Relaxed structures from a DFT study of RhF6 adsorbed on Si-terminated MnP-type RhSi(011) (axes b < a < c)

They can include metastable forms and reference structures, such as a clean host or a free molecule. Learned potentials proposed many of the starting structures, and made any amorphous part.

A slab (F6Rh49Si48, net moment 0.6 μB), relaxed in rev-vdW-DF2 with the first 48 atoms held:
103
Lattice="13.2151 0 0 -5.5688 11.9845 0 0 0 25" pbc="T T F"
Si 12.645 1.027 6
Si 5.431 1.414 6
Si 7.949 4.023 6
Si 0.735 4.41 6
Si 3.253 7.019 6
Si 9.255 7.406 6
Si -1.443 10.016 6
Si 4.559 10.403 6
Rh 10.353 0.718 6.726
Rh 1.421 2.201 6.726
Rh 5.657 3.714 6.726
Rh 9.94 5.197 6.726
Rh 0.961 6.71 6.726
Rh 5.244 8.194 6.726
Rh -3.735 9.707 6.726
Rh 0.548 11.19 6.726
Rh 3.475 0.243 6.992
Rh 7.711 1.756 6.992
Rh -1.221 3.239 6.992
Rh 3.015 4.752 6.992
Rh 7.298 6.235 6.992
Rh -1.681 7.748 6.992
Rh 2.602 9.231 6.992
Rh 6.838 10.744 6.992
Si 3.701 2.543 7.718
Si 9.702 2.93 7.718
Si -0.995 5.539 7.718
Si 5.006 5.926 7.718
Si 7.524 8.535 7.718
Si 0.31 8.922 7.718
Si 2.828 11.531 7.718
Si -4.386 11.918 7.718
Si 0.161 2.173 8.795
Si 6.162 2.559 8.795
Si 8.68 5.169 8.795
Si 1.466 5.556 8.795
Si 3.984 8.165 8.795
Si -3.23 8.552 8.795
Si -0.712 11.161 8.795
Si 5.289 11.548 8.795
Rh 6.848 0.35 9.521
Rh 11.084 1.863 9.521
Rh 2.152 3.346 9.521
Rh 6.388 4.859 9.521
Rh -2.544 6.343 9.521
Rh 1.692 7.856 9.521
Rh 5.975 9.339 9.521
Rh -3.004 10.852 9.521
Rh 4.224 1.394 9.73
Rh 8.441 2.92 9.731
Rh -0.465 4.392 9.737
Rh 3.743 5.921 9.724
Rh 8.05 7.386 9.729
Rh -0.954 8.915 9.705
Rh 3.351 10.383 9.722
Rh 7.567 11.912 9.731
Si 9.126 0.706 10.492
Si 1.932 1.073 10.484
Si 4.436 3.702 10.476
Si 10.446 4.086 10.498
Si -0.26 6.706 10.475
Si 5.751 7.077 10.478
Si 8.252 9.694 10.474
Si 1.054 10.066 10.479
Si 0.904 3.426 11.631
Si 5.622 0.463 11.677
Si 11.695 0.809 11.67
Si 7.018 3.791 11.671
Si 9.477 6.438 11.706
Si 2.268 6.815 11.689
Si 4.728 9.463 11.665
Si -2.379 9.777 11.656
Rh -1.409 3.169 12.246
Rh 3.021 4.577 12.209
Rh 7.14 6.169 12.247
Rh -1.661 7.569 12.185
Rh 2.429 9.161 12.233
Rh 6.84 10.574 12.246
Rh 3.315 0.174 12.262
Rh 7.716 1.578 12.266
Rh 0.314 5.583 12.449
Rh 0.717 1.174 12.506
Rh 5.015 2.648 12.507
Rh 9.24 4.182 12.504
Rh 4.529 7.161 12.489
Rh 8.84 8.63 12.49
Rh -0.164 10.142 12.483
Rh 4.146 11.64 12.514
Si 5.242 4.957 13.04
Si 6.531 8.341 13.032
Si -4.148 10.934 13.042
Si 9.94 1.969 13.085
Si 2.714 2.352 13.051
Si 1.835 11.308 13.062
Si -1.958 5.368 13.245
Si 0.493 7.931 13.231
F 0.931 4.806 14.479
F -1.927 5.512 14.909
F 0.632 7.733 14.884
Rh 0.046 5.854 15.936
F -0.372 4.243 16.783
F 1.713 6.06 16.751
F -0.883 6.927 17.165

A slab (F6Rh49Si48, net moment 0.5 μB), relaxed in rev-vdW-DF2 with the first 48 atoms held:
103
Lattice="13.2151 0 0 -5.5688 11.9845 0 0 0 25" pbc="T T F"
Si 12.645 1.027 6
Si 5.431 1.414 6
Si 7.949 4.023 6
Si 0.735 4.41 6
Si 3.253 7.019 6
Si 9.255 7.406 6
Si -1.443 10.016 6
Si 4.559 10.403 6
Rh 10.353 0.718 6.726
Rh 1.421 2.201 6.726
Rh 5.657 3.714 6.726
Rh 9.94 5.197 6.726
Rh 0.961 6.71 6.726
Rh 5.244 8.194 6.726
Rh -3.735 9.707 6.726
Rh 0.548 11.19 6.726
Rh 3.475 0.243 6.992
Rh 7.711 1.756 6.992
Rh -1.221 3.239 6.992
Rh 3.015 4.752 6.992
Rh 7.298 6.235 6.992
Rh -1.681 7.748 6.992
Rh 2.602 9.231 6.992
Rh 6.838 10.744 6.992
Si 3.701 2.543 7.718
Si 9.702 2.93 7.718
Si -0.995 5.539 7.718
Si 5.006 5.926 7.718
Si 7.524 8.535 7.718
Si 0.31 8.922 7.718
Si 2.828 11.531 7.718
Si -4.386 11.918 7.718
Si 0.161 2.173 8.795
Si 6.162 2.559 8.795
Si 8.68 5.169 8.795
Si 1.466 5.556 8.795
Si 3.984 8.165 8.795
Si -3.23 8.552 8.795
Si -0.712 11.161 8.795
Si 5.289 11.548 8.795
Rh 6.848 0.35 9.521
Rh 11.084 1.863 9.521
Rh 2.152 3.346 9.521
Rh 6.388 4.859 9.521
Rh -2.544 6.343 9.521
Rh 1.692 7.856 9.521
Rh 5.975 9.339 9.521
Rh -3.004 10.852 9.521
Rh 4.226 1.396 9.72
Rh 8.441 2.924 9.73
Rh -0.462 4.392 9.736
Rh 3.743 5.916 9.745
Rh 8.053 7.388 9.724
Rh -0.952 8.913 9.731
Rh 3.354 10.385 9.733
Rh 7.572 11.913 9.736
Si 9.127 0.711 10.482
Si 1.942 1.079 10.485
Si 4.422 3.709 10.497
Si 10.449 4.079 10.484
Si -0.272 6.703 10.473
Si 5.778 7.066 10.475
Si 8.256 9.694 10.492
Si 1.061 10.07 10.485
Si 2.329 6.818 11.62
Si 5.621 0.45 11.656
Si 11.716 0.794 11.67
Si 0.965 3.408 11.663
Si 6.996 3.818 11.704
Si 9.448 6.461 11.67
Si 4.764 9.467 11.677
Si -2.373 9.777 11.671
Rh 3.318 0.159 12.236
Rh 7.715 1.589 12.248
Rh -1.366 3.164 12.247
Rh 7.148 6.167 12.248
Rh 3.018 4.605 12.266
Rh -1.661 7.568 12.264
Rh 2.458 9.166 12.264
Rh 6.858 10.57 12.272
Rh 5.017 2.624 12.442
Rh 0.736 1.169 12.485
Rh 9.249 4.169 12.507
Rh 0.339 5.621 12.454
Rh 4.552 7.154 12.452
Rh 8.855 8.637 12.511
Rh -0.139 10.152 12.508
Rh 4.149 11.64 12.504
Si 9.948 1.96 13.045
Si -1.957 5.337 13.047
Si 0.565 7.938 13.045
Si 6.543 8.318 13.061
Si -4.127 10.943 13.073
Si 1.85 11.344 13.053
Si 2.777 2.295 13.225
Si 5.259 4.937 13.225
F 2.173 5.228 14.294
F 2.706 2.488 14.885
F 5.169 4.832 14.889
Rh 3.16 4.43 15.865
F 3.422 6.15 16.55
F 1.486 4.163 16.655
F 4.143 3.558 17.206

A slab (F6Rh49Si48, net moment 0.3 μB), relaxed in rev-vdW-DF2 with the first 48 atoms held:
103
Lattice="13.2151 0 0 -5.5688 11.9845 0 0 0 25" pbc="T T F"
Si 12.645 1.027 6
Si 5.431 1.414 6
Si 7.949 4.023 6
Si 0.735 4.41 6
Si 3.253 7.019 6
Si 9.255 7.406 6
Si -1.443 10.016 6
Si 4.559 10.403 6
Rh 10.353 0.718 6.726
Rh 1.421 2.201 6.726
Rh 5.657 3.714 6.726
Rh 9.94 5.197 6.726
Rh 0.961 6.71 6.726
Rh 5.244 8.194 6.726
Rh -3.735 9.707 6.726
Rh 0.548 11.19 6.726
Rh 3.475 0.243 6.992
Rh 7.711 1.756 6.992
Rh -1.221 3.239 6.992
Rh 3.015 4.752 6.992
Rh 7.298 6.235 6.992
Rh -1.681 7.748 6.992
Rh 2.602 9.231 6.992
Rh 6.838 10.744 6.992
Si 3.701 2.543 7.718
Si 9.702 2.93 7.718
Si -0.995 5.539 7.718
Si 5.006 5.926 7.718
Si 7.524 8.535 7.718
Si 0.31 8.922 7.718
Si 2.828 11.531 7.718
Si -4.386 11.918 7.718
Si 0.161 2.173 8.795
Si 6.162 2.559 8.795
Si 8.68 5.169 8.795
Si 1.466 5.556 8.795
Si 3.984 8.165 8.795
Si -3.23 8.552 8.795
Si -0.712 11.161 8.795
Si 5.289 11.548 8.795
Rh 6.848 0.35 9.521
Rh 11.084 1.863 9.521
Rh 2.152 3.346 9.521
Rh 6.388 4.859 9.521
Rh -2.544 6.343 9.521
Rh 1.692 7.856 9.521
Rh 5.975 9.339 9.521
Rh -3.004 10.852 9.521
Rh 4.225 1.397 9.734
Rh 8.436 2.925 9.729
Rh -0.469 4.391 9.729
Rh 3.732 5.905 9.713
Rh 8.054 7.386 9.697
Rh -0.953 8.915 9.729
Rh 3.358 10.384 9.73
Rh 7.567 11.906 9.725
Si 5.75 7.076 10.443
Si 9.126 0.71 10.475
Si 1.927 1.085 10.492
Si 4.442 3.703 10.514
Si 10.451 4.078 10.469
Si -0.27 6.702 10.477
Si 8.245 9.69 10.488
Si 1.058 10.076 10.477
Si 5.608 0.504 11.681
Si 11.72 0.787 11.667
Si 0.933 3.463 11.668
Si 6.961 3.829 11.681
Si 9.434 6.471 11.652
Si 2.316 6.774 11.651
Si 4.784 9.421 11.717
Si -2.386 9.797 11.676
Rh 7.137 6.19 12.146
Rh 7.716 1.596 12.24
Rh -1.378 3.169 12.247
Rh 3.013 4.554 12.217
Rh 2.449 9.155 12.235
Rh 6.844 10.559 12.243
Rh 3.314 0.183 12.269
Rh -1.678 7.581 12.251
Rh 4.55 7.129 12.411
Rh 0.725 1.181 12.515
Rh 9.23 4.168 12.469
Rh 0.318 5.646 12.495
Rh 8.833 8.63 12.498
Rh -0.148 10.169 12.496
Rh 4.146 11.626 12.488
Rh 5.035 2.704 12.55
Si 9.94 1.955 13.034
Si -1.991 5.345 13.034
Si 0.553 7.952 13.039
Si 1.848 11.345 13.026
Si 2.727 2.364 13.085
Si -4.17 10.933 13.069
Si 6.542 8.275 13.245
Si 5.255 4.99 13.487
F 6.519 4.763 14.651
F 4.288 5.573 14.818
F 6.382 8.228 14.901
Rh 5.918 6.33 16.09
F 7.579 6.707 16.871
F 5.521 4.836 17.141
F 4.996 7.573 17.138

A slab (F6Rh49Si48, net moment 0.5 μB), relaxed in rev-vdW-DF2 with the first 48 atoms held:
103
Lattice="13.2151 0 0 -5.5688 11.9845 0 0 0 25" pbc="T T F"
Si 12.645 1.027 6
Si 5.431 1.414 6
Si 7.949 4.023 6
Si 0.735 4.41 6
Si 3.253 7.019 6
Si 9.255 7.406 6
Si -1.443 10.016 6
Si 4.559 10.403 6
Rh 10.353 0.718 6.726
Rh 1.421 2.201 6.726
Rh 5.657 3.714 6.726
Rh 9.94 5.197 6.726
Rh 0.961 6.71 6.726
Rh 5.244 8.194 6.726
Rh -3.735 9.707 6.726
Rh 0.548 11.19 6.726
Rh 3.475 0.243 6.992
Rh 7.711 1.756 6.992
Rh -1.221 3.239 6.992
Rh 3.015 4.752 6.992
Rh 7.298 6.235 6.992
Rh -1.681 7.748 6.992
Rh 2.602 9.231 6.992
Rh 6.838 10.744 6.992
Si 3.701 2.543 7.718
Si 9.702 2.93 7.718
Si -0.995 5.539 7.718
Si 5.006 5.926 7.718
Si 7.524 8.535 7.718
Si 0.31 8.922 7.718
Si 2.828 11.531 7.718
Si -4.386 11.918 7.718
Si 0.161 2.173 8.795
Si 6.162 2.559 8.795
Si 8.68 5.169 8.795
Si 1.466 5.556 8.795
Si 3.984 8.165 8.795
Si -3.23 8.552 8.795
Si -0.712 11.161 8.795
Si 5.289 11.548 8.795
Rh 6.848 0.35 9.521
Rh 11.084 1.863 9.521
Rh 2.152 3.346 9.521
Rh 6.388 4.859 9.521
Rh -2.544 6.343 9.521
Rh 1.692 7.856 9.521
Rh 5.975 9.339 9.521
Rh -3.004 10.852 9.521
Rh 4.226 1.396 9.72
Rh 8.441 2.924 9.73
Rh -0.462 4.392 9.736
Rh 3.744 5.916 9.745
Rh 8.053 7.388 9.724
Rh -0.952 8.913 9.731
Rh 3.354 10.385 9.733
Rh 7.572 11.913 9.736
Si 9.127 0.711 10.482
Si 1.942 1.079 10.485
Si 4.422 3.709 10.497
Si 10.449 4.079 10.484
Si -0.272 6.703 10.473
Si 5.777 7.066 10.475
Si 8.256 9.694 10.492
Si 1.061 10.07 10.485
Si 2.329 6.818 11.621
Si 5.621 0.451 11.656
Si 11.716 0.794 11.67
Si 0.965 3.408 11.663
Si 6.996 3.818 11.705
Si 9.447 6.461 11.67
Si 4.764 9.467 11.677
Si -2.373 9.777 11.67
Rh 3.318 0.159 12.235
Rh 7.715 1.589 12.248
Rh -1.366 3.164 12.248
Rh 7.148 6.167 12.248
Rh 3.019 4.605 12.265
Rh -1.661 7.568 12.263
Rh 2.458 9.166 12.264
Rh 6.858 10.57 12.272
Rh 5.018 2.624 12.443
Rh 0.736 1.169 12.486
Rh 9.249 4.169 12.507
Rh 0.339 5.621 12.455
Rh 4.552 7.155 12.452
Rh 8.855 8.637 12.511
Rh -0.139 10.152 12.508
Rh 4.149 11.64 12.504
Si 9.948 1.96 13.045
Si -1.957 5.337 13.047
Si 0.564 7.938 13.045
Si 6.543 8.319 13.061
Si -4.127 10.943 13.073
Si 1.85 11.344 13.054
Si 2.778 2.294 13.225
Si 5.259 4.937 13.226
F 2.169 5.221 14.293
F 2.709 2.485 14.885
F 5.166 4.832 14.89
Rh 3.156 4.429 15.866
F 3.414 6.15 16.551
F 1.482 4.157 16.655
F 4.141 3.561 17.209

A slab (F6Rh49Si48, net moment 0.3 μB), relaxed in rev-vdW-DF2 with the first 48 atoms held:
103
Lattice="13.2151 0 0 -5.5688 11.9845 0 0 0 25" pbc="T T F"
Si 12.645 1.027 6
Si 5.431 1.414 6
Si 7.949 4.023 6
Si 0.735 4.41 6
Si 3.253 7.019 6
Si 9.255 7.406 6
Si -1.443 10.016 6
Si 4.559 10.403 6
Rh 10.353 0.718 6.726
Rh 1.421 2.201 6.726
Rh 5.657 3.714 6.726
Rh 9.94 5.197 6.726
Rh 0.961 6.71 6.726
Rh 5.244 8.194 6.726
Rh -3.735 9.707 6.726
Rh 0.548 11.19 6.726
Rh 3.475 0.243 6.992
Rh 7.711 1.756 6.992
Rh -1.221 3.239 6.992
Rh 3.015 4.752 6.992
Rh 7.298 6.235 6.992
Rh -1.681 7.748 6.992
Rh 2.602 9.231 6.992
Rh 6.838 10.744 6.992
Si 3.701 2.543 7.718
Si 9.702 2.93 7.718
Si -0.995 5.539 7.718
Si 5.006 5.926 7.718
Si 7.524 8.535 7.718
Si 0.31 8.922 7.718
Si 2.828 11.531 7.718
Si -4.386 11.918 7.718
Si 0.161 2.173 8.795
Si 6.162 2.559 8.795
Si 8.68 5.169 8.795
Si 1.466 5.556 8.795
Si 3.984 8.165 8.795
Si -3.23 8.552 8.795
Si -0.712 11.161 8.795
Si 5.289 11.548 8.795
Rh 6.848 0.35 9.521
Rh 11.084 1.863 9.521
Rh 2.152 3.346 9.521
Rh 6.388 4.859 9.521
Rh -2.544 6.343 9.521
Rh 1.692 7.856 9.521
Rh 5.975 9.339 9.521
Rh -3.004 10.852 9.521
Rh 4.219 1.379 9.713
Rh 8.438 2.927 9.73
Rh -0.466 4.389 9.729
Rh 3.741 5.922 9.697
Rh 8.045 7.386 9.725
Rh -0.953 8.916 9.729
Rh 3.355 10.383 9.729
Rh 7.569 11.911 9.734
Si 4.431 3.702 10.443
Si 9.128 0.712 10.476
Si 1.924 1.094 10.514
Si 10.449 4.082 10.475
Si -0.269 6.702 10.469
Si 5.749 7.066 10.488
Si 8.254 9.695 10.492
Si 1.06 10.07 10.478
Si 5.604 0.461 11.651
Si 11.745 0.804 11.681
Si 0.976 3.432 11.68
Si 6.964 3.815 11.718
Si 9.426 6.466 11.667
Si 2.329 6.789 11.651
Si 4.758 9.455 11.676
Si -2.385 9.797 11.668
Rh 3.042 4.588 12.145
Rh 3.297 0.158 12.219
Rh 7.706 1.585 12.236
Rh -1.368 3.176 12.24
Rh 7.128 6.162 12.243
Rh -1.677 7.576 12.247
Rh 2.45 9.163 12.251
Rh 6.853 10.573 12.269
Rh 4.983 2.637 12.412
Rh 9.233 4.166 12.488
Rh 0.327 5.632 12.467
Rh 4.542 7.154 12.498
Rh 8.848 8.646 12.515
Rh -0.145 10.158 12.495
Rh 4.152 11.642 12.495
Rh 0.767 1.212 12.55
Si 9.946 1.963 13.026
Si -1.979 5.344 13.034
Si 0.554 7.938 13.034
Si 1.846 11.343 13.039
Si 6.54 8.316 13.069
Si -4.138 10.96 13.085
Si 5.184 4.926 13.245
Si 2.748 2.372 13.488
F 2.004 3.438 14.639
F 3.669 1.749 14.831
F 5.208 4.763 14.901
Rh 3.663 3.564 16.087
F 3.299 5.24 16.84
F 2.462 2.591 17.138
F 5.167 3.264 17.158
